Relaxed structures from a DFT study of Ni on Ru's site at the basal ⟨a⟩ edge dislocation in Ru (P63/mmc)

They can include metastable forms and reference structures, such as a clean host or a free molecule. Learned potentials proposed many of the starting structures, and made any amorphous part.

The defect in the dipole's cell (NiRu743), relaxed in PBEsol with the first 502 atoms held:
744
Lattice="41.8698 0 0 0.0729 25.5336 2.3305 0 0 9.3219" pbc="T T T"
Ru 9.901 5.577 0.554
Ru 4.471 1.298 0.74
Ru 15.733 1.311 0.733
Ru 7.262 1.406 0.698
Ru 10.095 1.443 0.69
Ru 12.938 1.419 0.696
Ru 4.173 5.471 0.749
Ru 16.022 5.474 0.738
Ru 7.103 5.578 0.681
Ru 13.245 5.621 0.669
Ru 24.102 0.865 0.804
Ru 21.319 1.009 0.784
Ru 40.768 1.008 0.784
Ru 1.676 1.15 0.764
Ru 18.534 1.159 0.763
Ru 29.698 4.915 0.788
Ru 32.416 4.92 0.789
Ru 26.981 4.971 0.786
Ru 35.134 4.976 0.785
Ru 24.264 5.072 0.781
Ru 37.849 5.077 0.781
Ru 21.541 5.201 0.775
Ru 40.57 5.202 0.775
Ru 1.43 5.335 0.768
Ru 18.815 5.339 0.767
Ru 8.628 3.496 1.405
Ru 11.547 3.532 1.365
Ru 0.19 3.17 1.537
Ru 20.036 3.173 1.536
Ru 2.963 3.311 1.514
Ru 17.249 3.324 1.504
Ru 5.788 3.47 1.456
Ru 14.428 3.473 1.461
Ru 31.063 7.032 1.546
Ru 25.691 7.139 1.548
Ru 28.376 7.061 1.546
Ru 33.751 7.065 1.547
Ru 36.436 7.144 1.549
Ru 23.187 11.537 1.545
Ru 28.304 2.821 1.577
Ru 31.051 2.791 1.58
Ru 33.801 2.825 1.576
Ru 25.554 2.906 1.566
Ru 36.548 2.911 1.566
Ru 22.799 3.031 1.552
Ru 39.3 3.033 1.553
Ru 23.013 7.254 1.551
Ru 39.115 7.257 1.551
Ru 20.35 7.39 1.56
Ru 41.782 7.389 1.557
Ru 2.553 7.53 1.575
Ru 17.712 7.539 1.58
Ru 5.15 7.698 1.622
Ru 15.136 7.723 1.636
Ru 20.576 11.691 1.563
Ru 41.578 11.687 1.561
Ru 2.316 11.837 1.58
Ru 17.971 11.848 1.583
Ru 4.92 11.984 1.602
Ru 15.368 11.998 1.605
Ru 7.533 12.089 1.621
Ru 10.146 12.115 1.636
Ru 12.755 12.094 1.623
Ru 20.738 16.004 1.55
Ru 2.19 16.139 1.56
Ru 18.112 16.15 1.561
Ru 4.835 16.262 1.568
Ru 7.493 16.35 1.574
Ru 15.468 16.273 1.569
Ru 10.153 16.38 1.577
Ru 12.812 16.356 1.575
Ru 7.663 7.888 1.708
Ru 12.62 7.874 1.74
Ru 10.159 7.818 1.769
Ru 11.422 5.6 2.842
Ru 8.68 5.588 2.918
Ru 8.665 1.425 3.028
Ru 11.523 1.447 3.008
Ru 14.332 1.374 3.049
Ru 5.598 5.536 3.048
Ru 25.491 0.802 3.143
Ru 22.711 0.936 3.125
Ru 39.378 0.937 3.123
Ru 0.287 1.079 3.105
Ru 19.927 1.083 3.104
Ru 3.072 1.224 3.084
Ru 17.135 1.235 3.081
Ru 5.876 1.366 3.051
Ru 28.34 4.937 3.118
Ru 31.057 4.91 3.119
Ru 33.775 4.941 3.117
Ru 25.622 5.018 3.114
Ru 36.492 5.023 3.114
Ru 22.904 5.135 3.109
Ru 39.209 5.138 3.109
Ru 0.062 5.268 3.103
Ru 20.179 5.269 3.102
Ru 2.804 5.402 3.094
Ru 17.424 5.408 3.087
Ru 14.637 5.551 3.055
Ru 25.753 9.265 3.088
Ru 23.11 9.389 3.096
Ru 39.031 9.393 3.096
Ru 20.483 9.535 3.108
Ru 41.662 9.532 3.106
Ru 2.405 9.682 3.123
Ru 17.877 9.694 3.126
Ru 20.646 13.848 3.094
Ru 2.259 13.991 3.11
Ru 18.035 14.002 3.112
Ru 4.883 14.128 3.126
Ru 15.413 14.139 3.127
Ru 7.516 14.218 3.138
Ru 12.781 14.225 3.141
Ru 10.149 14.255 3.145
Ru 20.871 18.149 3.099
Ru 2.106 18.274 3.105
Ru 18.208 18.285 3.106
Ru 4.784 18.389 3.108
Ru 15.529 18.399 3.109
Ru 7.47 18.469 3.11
Ru 10.157 18.503 3.111
Ru 12.845 18.476 3.11
Ru 21.185 22.365 3.122
Ru 1.918 22.499 3.104
Ru 18.419 22.509 3.104
Ru 4.67 22.621 3.091
Ru 15.664 22.633 3.09
Ru 7.418 22.709 3.08
Ru 10.166 22.745 3.076
Ru 12.916 22.717 3.08
Ru 4.992 9.849 3.151
Ru 15.295 9.866 3.158
Ru 7.577 9.971 3.202
Ru 10.145 9.992 3.228
Ru 12.716 9.982 3.209
Ru 10.095 3.496 3.707
Ru 12.965 3.523 3.729
Ru 4.374 3.387 3.818
Ru 15.847 3.402 3.819
Ru 7.219 3.535 3.766
Ru 6.004 24.78 3.836
Ru 14.339 24.794 3.835
Ru 8.776 24.852 3.818
Ru 11.563 24.857 3.816
Ru 29.679 2.797 3.911
Ru 32.426 2.8 3.909
Ru 26.929 2.857 3.902
Ru 35.174 2.863 3.902
Ru 24.178 2.965 3.89
Ru 37.924 2.969 3.89
Ru 21.42 3.101 3.875
Ru 40.679 3.101 3.876
Ru 1.574 3.241 3.858
Ru 18.645 3.248 3.851
Ru 29.719 7.038 3.877
Ru 27.032 7.095 3.877
Ru 35.094 7.098 3.878
Ru 24.351 7.192 3.88
Ru 37.776 7.198 3.88
Ru 21.679 7.32 3.885
Ru 40.451 7.322 3.884
Ru 1.236 7.458 3.894
Ru 19.028 7.463 3.896
Ru 3.858 7.61 3.922
Ru 16.419 7.627 3.931
Ru 21.881 11.614 3.884
Ru 1.012 11.762 3.901
Ru 19.273 11.769 3.903
Ru 3.618 11.914 3.922
Ru 16.671 11.926 3.925
Ru 6.225 12.043 3.942
Ru 14.065 12.057 3.946
Ru 19.427 16.079 3.886
Ru 3.511 16.205 3.895
Ru 16.792 16.215 3.895
Ru 6.163 16.311 3.901
Ru 14.141 16.321 3.902
Ru 8.823 16.374 3.906
Ru 11.482 16.376 3.906
Ru 19.677 20.339 3.882
Ru 3.369 20.455 3.876
Ru 16.955 20.466 3.876
Ru 6.086 20.557 3.871
Ru 8.803 20.618 3.868
Ru 11.521 20.618 3.868
Ru 14.239 20.567 3.871
Ru 22.684 24.381 3.895
Ru 0.451 24.524 3.873
Ru 19.899 24.53 3.872
Ru 3.228 24.663 3.855
Ru 17.116 24.674 3.852
Ru 6.408 7.809 3.983
Ru 13.884 7.835 4.021
Ru 8.841 12.116 3.961
Ru 11.449 12.112 3.962
Ru 8.9 7.882 4.086
Ru 11.399 7.853 4.086
Ru 10.269 5.571 5.209
Ru 13.051 5.58 5.301
Ru 21.319 1.009 5.445
Ru 40.768 1.008 5.445
Ru 1.677 1.151 5.426
Ru 18.533 1.158 5.423
Ru 4.471 1.296 5.399
Ru 15.732 1.314 5.398
Ru 7.263 1.408 5.362
Ru 10.099 1.441 5.35
Ru 12.938 1.415 5.354
Ru 29.699 4.918 5.45
Ru 32.417 4.917 5.449
Ru 26.981 4.971 5.446
Ru 35.133 4.976 5.447
Ru 24.264 5.072 5.442
Ru 37.85 5.078 5.442
Ru 21.542 5.2 5.436
Ru 40.57 5.203 5.437
Ru 1.424 5.335 5.429
Ru 18.805 5.34 5.428
Ru 4.2 5.466 5.408
Ru 16.055 5.485 5.403
Ru 6.974 5.611 5.356
Ru 24.429 9.324 5.422
Ru 21.794 9.461 5.431
Ru 40.349 9.462 5.431
Ru 1.101 9.605 5.444
Ru 19.177 9.613 5.447
Ru 21.949 13.77 5.415
Ru 0.951 13.918 5.433
Ru 19.341 13.926 5.434
Ru 3.57 14.062 5.449
Ru 19.542 18.219 5.433
Ru 3.444 18.335 5.437
Ru 16.87 18.346 5.438
Ru 6.126 18.435 5.439
Ru 14.188 18.442 5.44
Ru 8.813 18.493 5.441
Ru 11.502 18.498 5.441
Ru 0.54 22.431 5.442
Ru 19.799 22.439 5.442
Ru 3.295 22.563 5.428
Ru 17.041 22.574 5.428
Ru 6.044 22.671 5.416
Ru 8.793 22.734 5.408
Ru 11.54 22.739 5.406
Ru 14.29 22.681 5.415
Ru 24.102 0.865 5.465
Ru 3.703 9.761 5.466
Ru 16.585 9.782 5.469
Ru 6.28 9.925 5.505
Ru 14.003 9.938 5.516
Ru 16.725 14.076 5.45
Ru 6.198 14.183 5.463
Ru 8.833 14.246 5.474
Ru 14.098 14.19 5.466
Ru 11.465 14.251 5.474
Ru 22.573 22.291 5.466
Ru 8.864 9.995 5.552
Ru 11.425 9.997 5.553
Ru 8.654 3.524 6.037
Ru 5.778 3.46 6.131
Ru 11.563 3.492 6.06
Ru 14.411 3.491 6.104
Ru 10.173 24.868 6.145
Ru 28.303 2.821 6.237
Ru 31.052 2.791 6.241
Ru 33.8 2.825 6.238
Ru 25.555 2.905 6.227
Ru 36.549 2.911 6.227
Ru 22.8 3.03 6.213
Ru 39.301 3.033 6.214
Ru 0.189 3.17 6.199
Ru 20.034 3.174 6.195
Ru 2.968 3.313 6.171
Ru 17.253 3.323 6.17
Ru 31.063 7.032 6.207
Ru 25.691 7.139 6.209
Ru 28.375 7.061 6.207
Ru 33.75 7.065 6.208
Ru 36.436 7.144 6.209
Ru 23.013 7.254 6.212
Ru 39.115 7.258 6.212
Ru 20.35 7.39 6.219
Ru 41.782 7.389 6.219
Ru 2.556 7.528 6.234
Ru 17.717 7.541 6.242
Ru 23.187 11.538 6.206
Ru 20.576 11.691 6.224
Ru 41.578 11.687 6.222
Ru 2.316 11.837 6.241
Ru 17.971 11.849 6.244
Ru 20.739 16.005 6.21
Ru 2.19 16.139 6.221
Ru 18.112 16.15 6.222
Ru 4.835 16.262 6.229
Ru 7.493 16.349 6.235
Ru 15.468 16.273 6.23
Ru 10.152 16.38 6.238
Ru 12.812 16.356 6.235
Ru 21.04 20.27 6.215
Ru 2.01 20.394 6.209
Ru 18.316 20.404 6.209
Ru 4.727 20.509 6.204
Ru 15.597 20.52 6.204
Ru 7.445 20.594 6.2
Ru 10.162 20.626 6.198
Ru 12.879 20.6 6.2
Ru 21.291 24.456 6.213
Ru 40.931 24.453 6.213
Ru 1.84 24.595 6.194
Ru 18.507 24.604 6.193
Ru 4.617 24.726 6.174
Ru 15.727 24.736 6.174
Ru 7.388 24.823 6.159
Ru 12.949 24.831 6.153
Ru 5.148 7.696 6.282
Ru 15.139 7.734 6.302
Ru 4.92 11.984 6.263
Ru 15.369 11.998 6.266
Ru 7.533 12.088 6.28
Ru 10.145 12.115 6.297
Ru 12.755 12.094 6.286
Ru 10.139 7.82 6.431
Ru 7.669 7.877 6.381
Ru 12.633 7.89 6.387
Ru 8.727 5.606 7.514
Ru 11.46 5.591 7.553
Ru 3.073 1.223 7.745
Ru 17.135 1.237 7.741
Ru 5.872 1.363 7.715
Ru 8.673 1.441 7.674
Ru 11.529 1.432 7.689
Ru 14.325 1.382 7.705
Ru 5.578 5.539 7.727
Ru 14.614 5.551 7.693
Ru 25.753 9.266 7.749
Ru 7.418 22.709 7.742
Ru 10.167 22.744 7.737
Ru 12.915 22.716 7.74
Ru 25.493 0.8 7.807
Ru 22.712 0.935 7.785
Ru 39.378 0.937 7.785
Ru 0.286 1.079 7.766
Ru 19.926 1.083 7.765
Ru 28.34 4.937 7.779
Ru 31.057 4.91 7.78
Ru 33.775 4.941 7.779
Ru 25.622 5.018 7.775
Ru 36.492 5.023 7.775
Ru 22.904 5.135 7.77
Ru 39.209 5.138 7.77
Ru 0.06 5.268 7.764
Ru 20.178 5.269 7.763
Ru 2.807 5.401 7.752
Ru 17.427 5.41 7.752
Ru 23.109 9.389 7.757
Ru 39.031 9.393 7.757
Ru 20.483 9.535 7.768
Ru 41.662 9.532 7.768
Ru 2.405 9.682 7.783
Ru 17.878 9.694 7.788
Ru 4.992 9.846 7.812
Ru 15.296 9.871 7.82
Ru 20.646 13.849 7.755
Ru 2.259 13.991 7.771
Ru 18.035 14.002 7.772
Ru 4.883 14.127 7.786
Ru 15.413 14.14 7.789
Ru 7.516 14.219 7.8
Ru 12.781 14.225 7.801
Ru 10.149 14.255 7.806
Ru 20.871 18.149 7.758
Ru 2.105 18.275 7.767
Ru 18.207 18.285 7.767
Ru 4.785 18.389 7.769
Ru 15.53 18.399 7.77
Ru 7.469 18.47 7.771
Ru 10.158 18.503 7.772
Ru 12.845 18.476 7.771
Ru 21.182 22.366 7.782
Ru 1.919 22.499 7.765
Ru 18.419 22.508 7.765
Ru 4.671 22.622 7.751
Ru 15.664 22.633 7.752
Ru 7.572 9.978 7.861
Ru 10.147 9.992 7.889
Ru 12.711 9.979 7.872
Ru 7.233 3.523 8.403
Ru 10.09 3.501 8.373
Ru 12.978 3.547 8.415
Ru 21.419 3.101 8.536
Ru 40.678 3.101 8.538
Ru 1.576 3.241 8.517
Ru 18.647 3.249 8.515
Ru 4.365 3.387 8.488
Ru 15.836 3.402 8.469
Ru 29.719 7.039 8.538
Ru 27.032 7.094 8.539
Ru 35.094 7.1 8.539
Ru 24.351 7.193 8.541
Ru 37.776 7.197 8.541
Ru 21.679 7.32 8.545
Ru 40.451 7.322 8.545
Ru 21.881 11.613 8.545
Ru 19.428 16.078 8.547
Ru 19.678 20.338 8.543
Ru 3.37 20.455 8.537
Ru 16.956 20.466 8.537
Ru 6.086 20.557 8.532
Ru 8.803 20.615 8.529
Ru 11.521 20.622 8.529
Ru 14.238 20.566 8.532
Ru 0.45 24.524 8.534
Ru 19.899 24.531 8.533
Ru 3.229 24.663 8.515
Ru 17.116 24.675 8.513
Ru 6.003 24.781 8.498
Ru 8.778 24.85 8.479
Ru 14.338 24.793 8.495
Ru 11.565 24.858 8.479
Ru 29.678 2.797 8.571
Ru 32.425 2.8 8.572
Ru 26.929 2.857 8.563
Ru 35.175 2.863 8.563
Ru 24.178 2.964 8.551
Ru 37.923 2.969 8.551
Ru 1.237 7.458 8.554
Ru 19.03 7.463 8.559
Ru 3.858 7.607 8.583
Ru 16.42 7.631 8.595
Ru 1.012 11.762 8.562
Ru 19.273 11.769 8.564
Ru 3.618 11.912 8.583
Ru 16.671 11.928 8.587
Ru 6.224 12.047 8.604
Ru 8.841 12.112 8.62
Ru 11.449 12.118 8.625
Ru 14.064 12.053 8.607
Ru 3.511 16.204 8.556
Ru 16.792 16.216 8.557
Ru 6.163 16.312 8.562
Ru 14.141 16.32 8.564
Ru 8.823 16.373 8.567
Ru 11.483 16.377 8.567
Ru 22.684 24.38 8.554
Ru 6.411 7.811 8.66
Ru 13.888 7.837 8.66
Ru 8.905 7.877 8.739
Ru 11.405 7.865 8.753
Ru 24.429 9.323 10.083
Ru 21.794 9.461 10.093
Ru 40.349 9.461 10.092
Ru 1.102 9.605 10.105
Ru 19.177 9.613 10.107
Ru 3.701 9.763 10.126
Ru 16.581 9.779 10.133
Ru 21.949 13.771 10.076
Ru 0.951 13.918 10.094
Ru 19.341 13.926 10.095
Ru 3.57 14.063 10.11
Ru 16.725 14.075 10.112
Ru 6.198 14.181 10.124
Ru 8.833 14.248 10.134
Ru 11.465 14.249 10.136
Ru 14.098 14.192 10.126
Ru 19.542 18.219 10.095
Ru 3.444 18.335 10.098
Ru 16.87 18.346 10.099
Ru 6.126 18.434 10.101
Ru 14.188 18.444 10.101
Ru 8.813 18.495 10.102
Ru 11.502 18.497 10.102
Ru 22.571 22.291 10.124
Ru 0.54 22.431 10.102
Ru 19.8 22.439 10.104
Ru 3.295 22.563 10.089
Ru 17.041 22.575 10.089
Ru 6.044 22.671 10.077
Ru 8.793 22.735 10.068
Ru 11.541 22.739 10.069
Ru 14.289 22.68 10.076
Ru 6.283 9.923 10.167
Ru 14.004 9.938 10.177
Ru 8.863 10.001 10.21
Ru 11.424 9.991 10.218
Ru 4.617 24.724 10.837
Ru 15.725 24.739 10.833
Ru 7.392 24.823 10.816
Ru 12.953 24.833 10.817
Ru 10.167 24.869 10.807
Ru 21.041 20.27 10.877
Ru 2.01 20.394 10.87
Ru 18.316 20.404 10.87
Ru 4.728 20.509 10.865
Ru 15.597 20.52 10.865
Ru 7.445 20.593 10.861
Ru 10.162 20.626 10.859
Ru 12.88 20.6 10.861
Ru 21.292 24.456 10.874
Ru 40.932 24.453 10.874
Ru 1.84 24.595 10.855
Ru 18.506 24.604 10.854
Ru 26.882 0.743 0.817
Ru 29.664 0.667 0.831
Ru 32.435 0.677 0.832
Ru 35.215 0.753 0.814
Ru 37.992 0.872 0.801
Ru 31.081 15.517 1.447
Ru 28.438 11.308 1.522
Ru 31.072 11.273 1.52
Ru 33.707 11.312 1.526
Ru 25.808 11.397 1.533
Ru 36.338 11.41 1.537
Ru 38.961 11.546 1.549
Ru 33.63 15.546 1.483
Ru 28.513 15.555 1.461
Ru 25.929 15.671 1.506
Ru 36.212 15.704 1.522
Ru 23.347 15.847 1.533
Ru 38.804 15.858 1.541
Ru 41.424 16 1.553
Ru 28.59 17.648 2.932
Ru 31.083 17.67 2.912
Ru 28.463 13.44 3.041
Ru 31.073 13.409 3.035
Ru 33.539 17.654 2.971
Ru 26.086 17.809 3.04
Ru 36.602 0.809 3.14
Ru 28.409 9.18 3.085
Ru 31.069 9.153 3.083
Ru 33.729 9.183 3.087
Ru 36.386 9.274 3.091
Ru 33.69 13.437 3.051
Ru 25.854 13.544 3.058
Ru 36.296 13.561 3.065
Ru 23.251 13.691 3.076
Ru 38.9 13.7 3.083
Ru 41.51 13.846 3.098
Ru 36.061 17.855 3.061
Ru 23.506 17.998 3.079
Ru 38.657 18.007 3.094
Ru 41.305 18.142 3.102
Ru 23.966 22.219 3.147
Ru 38.261 22.225 3.142
Ru 41.035 22.362 3.117
Ru 28.275 0.698 3.16
Ru 31.046 0.662 3.165
Ru 33.828 0.706 3.152
Ru 26.799 22.046 3.192
Ru 29.675 22.03 3.234
Ru 35.467 22.084 3.165
Ru 32.576 21.97 3.252
Ru 29.79 15.534 3.782
Ru 32.357 15.528 3.79
Ru 27.22 15.608 3.817
Ru 34.935 15.621 3.842
Ru 32.407 7.043 3.878
Ru 27.122 11.348 3.857
Ru 29.755 11.281 3.85
Ru 32.389 11.293 3.852
Ru 35.024 11.355 3.864
Ru 24.496 11.464 3.869
Ru 37.651 11.477 3.874
Ru 40.269 11.616 3.886
Ru 24.638 15.76 3.854
Ru 37.511 15.782 3.865
Ru 22.046 15.927 3.873
Ru 40.114 15.929 3.879
Ru 0.87 16.07 3.887
Ru 34.286 19.934 3.936
Ru 25.157 20.056 3.915
Ru 37.04 20.074 3.909
Ru 22.415 20.199 3.89
Ru 39.801 20.198 3.889
Ru 0.652 20.328 3.882
Ru 28.288 24.125 3.94
Ru 33.952 24.124 3.933
Ru 25.486 24.228 3.914
Ru 36.755 24.246 3.911
Ru 39.545 24.384 3.89
Ru 28.184 19.975 3.978
Ru 31.132 24.057 3.973
Ru 30.965 19.935 4.085
Ru 29.861 17.675 5.245
Ru 32.285 17.646 5.251
Ru 27.352 17.714 5.319
Ru 27.079 9.216 5.417
Ru 29.739 9.16 5.414
Ru 32.398 9.162 5.415
Ru 35.058 9.225 5.419
Ru 37.71 9.332 5.424
Ru 29.771 13.42 5.368
Ru 32.38 13.421 5.373
Ru 27.157 13.479 5.38
Ru 34.991 13.498 5.391
Ru 24.552 13.616 5.397
Ru 37.597 13.627 5.406
Ru 40.205 13.773 5.422
Ru 34.777 17.759 5.361
Ru 24.813 17.92 5.391
Ru 37.342 17.936 5.411
Ru 22.194 18.075 5.422
Ru 39.978 18.075 5.427
Ru 0.769 18.208 5.436
Ru 26.887 0.741 5.484
Ru 29.659 0.667 5.494
Ru 32.442 0.672 5.489
Ru 35.212 0.753 5.479
Ru 37.992 0.873 5.461
Ru 34.045 22.025 5.514
Ru 25.366 22.137 5.495
Ru 36.863 22.156 5.491
Ru 39.653 22.294 5.456
Ru 28.216 22.045 5.551
Ru 31.128 21.958 5.614
Ru 28.506 15.549 6.126
Ru 31.073 15.531 6.115
Ru 33.638 15.568 6.147
Ru 28.439 11.307 6.182
Ru 31.071 11.278 6.179
Ru 33.707 11.316 6.188
Ru 25.808 11.401 6.193
Ru 36.338 11.412 6.199
Ru 38.961 11.546 6.21
Ru 25.932 15.68 6.166
Ru 36.214 15.701 6.184
Ru 23.346 15.847 6.195
Ru 38.808 15.857 6.203
Ru 41.424 16 6.214
Ru 23.773 20.128 6.231
Ru 38.436 20.133 6.226
Ru 41.16 20.262 6.216
Ru 24.082 24.306 6.234
Ru 38.153 24.314 6.23
Ru 32.871 19.894 6.327
Ru 26.62 20.011 6.255
Ru 35.627 20.016 6.259
Ru 29.711 24.062 6.3
Ru 32.547 24.09 6.275
Ru 26.881 24.171 6.262
Ru 35.354 24.178 6.257
Ru 29.382 19.905 6.374
Ru 28.6 17.655 7.628
Ru 31.043 17.697 7.564
Ru 28.409 9.182 7.746
Ru 31.068 9.152 7.745
Ru 33.729 9.184 7.748
Ru 28.463 13.442 7.705
Ru 31.076 13.407 7.696
Ru 25.852 13.538 7.716
Ru 33.683 13.452 7.711
Ru 36.294 13.558 7.728
Ru 23.251 13.693 7.738
Ru 38.899 13.702 7.745
Ru 33.523 17.663 7.676
Ru 26.089 17.82 7.686
Ru 36.048 17.852 7.725
Ru 23.509 18.002 7.743
Ru 28.271 0.695 7.816
Ru 31.053 0.659 7.823
Ru 33.823 0.707 7.817
Ru 36.602 0.81 7.799
Ru 36.385 9.274 7.752
Ru 41.51 13.846 7.759
Ru 38.658 18.006 7.752
Ru 41.304 18.142 7.764
Ru 23.966 22.216 7.808
Ru 38.267 22.227 7.796
Ru 41.033 22.362 7.78
Ru 29.693 21.929 7.929
Ru 32.608 21.986 7.871
Ru 26.782 22.079 7.853
Ru 35.449 22.082 7.851
Ru 29.797 15.533 8.441
Ru 32.407 7.039 8.539
Ru 27.122 11.344 8.519
Ru 29.756 11.29 8.51
Ru 32.389 11.285 8.512
Ru 35.023 11.363 8.522
Ru 24.495 11.465 8.53
Ru 37.65 11.476 8.535
Ru 40.269 11.617 8.547
Ru 32.344 15.534 8.471
Ru 27.214 15.594 8.476
Ru 34.923 15.626 8.5
Ru 24.642 15.765 8.512
Ru 37.507 15.782 8.526
Ru 22.045 15.927 8.535
Ru 40.112 15.929 8.541
Ru 0.869 16.07 8.548
Ru 0.652 20.328 8.543
Ru 27.953 19.92 8.649
Ru 34.175 19.957 8.63
Ru 25.187 20.064 8.568
Ru 37.065 20.07 8.562
Ru 22.402 20.2 8.552
Ru 39.795 20.197 8.551
Ru 28.305 24.089 8.612
Ru 31.132 24.074 8.608
Ru 33.949 24.113 8.607
Ru 25.483 24.233 8.581
Ru 36.756 24.244 8.571
Ru 39.545 24.385 8.552
Ru 31.412 19.876 8.741
Ru 29.85 17.639 9.917
Ni 32.298 17.611 9.94
Ru 29.771 13.408 10.03
Ru 32.38 13.418 10.033
Ru 27.157 13.483 10.042
Ru 27.359 17.706 9.977
Ru 34.741 17.757 10.009
Ru 27.08 9.217 10.078
Ru 29.738 9.157 10.075
Ru 32.399 9.168 10.075
Ru 35.059 9.222 10.08
Ru 37.71 9.332 10.085
Ru 34.993 13.493 10.052
Ru 24.551 13.612 10.057
Ru 37.596 13.63 10.067
Ru 40.205 13.774 10.082
Ru 24.805 17.913 10.051
Ru 37.329 17.938 10.065
Ru 22.195 18.077 10.083
Ru 39.977 18.076 10.091
Ru 0.767 18.208 10.096
Ru 36.871 22.156 10.14
Ru 39.649 22.293 10.121
Ru 28.239 21.973 10.221
Ru 31.157 21.997 10.222
Ru 34.004 22.007 10.223
Ru 25.374 22.142 10.161
Ru 26.547 19.969 10.937
Ru 35.684 19.996 10.907
Ru 23.795 20.131 10.887
Ru 38.42 20.132 10.887
Ru 41.162 20.263 10.877
Ru 29.71 24.085 10.934
Ru 26.894 24.151 10.923
Ru 35.352 24.173 10.912
Ru 24.083 24.305 10.897
Ru 38.151 24.315 10.892
Ru 32.54 24.077 10.952
Ru 29.83 19.926 11.053
Ru 32.566 19.879 11.057
